Relaxed structures: Rh(001) on MgGa2O4(001) (spinel structure)

The metal film is strained to fit the substrate, and the learned potential PET-MAD placed it. DFT then relaxed the substrate's upper half and the film's two nearest planes, with the rest of the film rigid.

The substrate's slab alone (16 Ga, 8 Mg and 32 O atoms), relaxed in r2SCAN+rVV10:
56
Lattice="5.8832 5.8832 0 -5.8832 5.8832 0 0 0 25.5444" pbc="T T F"
O 0.004 2.979 5.5
O 0.004 5.614 5.52
O -0.006 9.092 5.522
O -0.005 11.727 5.5
O -2.819 3.093 5.712
O 2.822 3.096 5.731
O -3.066 5.73 5.709
O 3.06 5.731 5.735
Mg -1.439 1.466 5.757
Mg 1.44 1.476 5.753
Ga -1.409 4.402 5.764
Ga 1.422 4.412 5.784
Ga -1.426 10.294 5.784
Ga 1.407 10.305 5.764
Mg -0.001 7.354 6.497
O -4.273 4.397 7.688
O -1.611 4.428 7.688
O 1.621 4.428 7.715
O 4.261 4.395 7.716
Ga -2.906 5.873 7.773
Ga 2.908 5.879 7.814
O -4.199 7.348 7.779
O -1.558 7.348 7.798
O 1.556 7.36 7.799
O 4.197 7.361 7.781
Ga -2.91 8.829 7.816
Ga 2.905 8.835 7.774
Mg 0 4.412 8.787
Mg 0 10.296 8.787
Ga -1.467 1.504 9.755
O -2.935 5.97 9.774
O 2.935 6.099 9.793
Ga -4.416 7.321 9.757
Ga -1.461 7.318 9.798
Ga 1.46 7.39 9.798
O -2.936 8.61 9.794
O 2.935 8.739 9.774
O 0.015 0.151 9.858
O -0.016 2.79 9.859
O -0.016 6.023 9.886
O 0.015 8.685 9.886
Mg -2.942 4.413 11.073
O -1.318 1.354 11.842
O 1.317 1.589 11.843
Ga -0.002 2.989 11.79
Mg 2.936 2.972 11.819
Ga 0.009 5.821 11.811
Mg 2.946 5.853 11.819
Ga -0.009 8.887 11.81
Ga 0.001 11.72 11.79
O 1.319 7.23 11.864
O -1.319 7.479 11.863
O -1.205 4.409 12.05
O 1.431 4.408 12.072
O -1.433 10.301 12.072
O 1.203 10.301 12.05

The strained film alone (40 Rh atoms), relaxed in r2SCAN+rVV10:
40
Lattice="5.8832 5.8832 0 -5.8832 5.8832 0 0 0 25.5444" pbc="T T F"
Rh 1.819 2.227 14.077
Rh -0.535 3.404 14.077
Rh -2.888 4.581 14.077
Rh 2.995 4.581 14.077
Rh -5.241 5.757 14.077
Rh 0.642 5.757 14.077
Rh -1.711 6.934 14.077
Rh 4.172 6.934 14.077
Rh 1.819 8.111 14.077
Rh -0.535 9.287 14.077
Rh 0.051 1.639 15.948
Rh -2.302 2.816 15.948
Rh 1.228 3.992 15.948
Rh -1.125 5.169 15.948
Rh 4.758 5.169 15.948
Rh -3.479 6.345 15.948
Rh 2.404 6.345 15.948
Rh 0.051 7.522 15.948
Rh -2.302 8.699 15.948
Rh 1.228 9.875 15.948
Rh 1.815 2.228 17.876
Rh -0.538 3.405 17.876
Rh -2.891 4.581 17.876
Rh 2.992 4.581 17.876
Rh -5.244 5.758 17.876
Rh 0.639 5.758 17.876
Rh -1.715 6.934 17.876
Rh 4.169 6.935 17.876
Rh 1.815 8.111 17.876
Rh -0.538 9.288 17.876
Rh 0.05 1.64 19.77
Rh -2.303 2.816 19.77
Rh 1.227 3.993 19.77
Rh -1.126 5.17 19.77
Rh 4.757 5.17 19.77
Rh -3.48 6.346 19.77
Rh 2.404 6.346 19.77
Rh 0.05 7.523 19.77
Rh -2.303 8.699 19.77
Rh 1.227 9.876 19.77
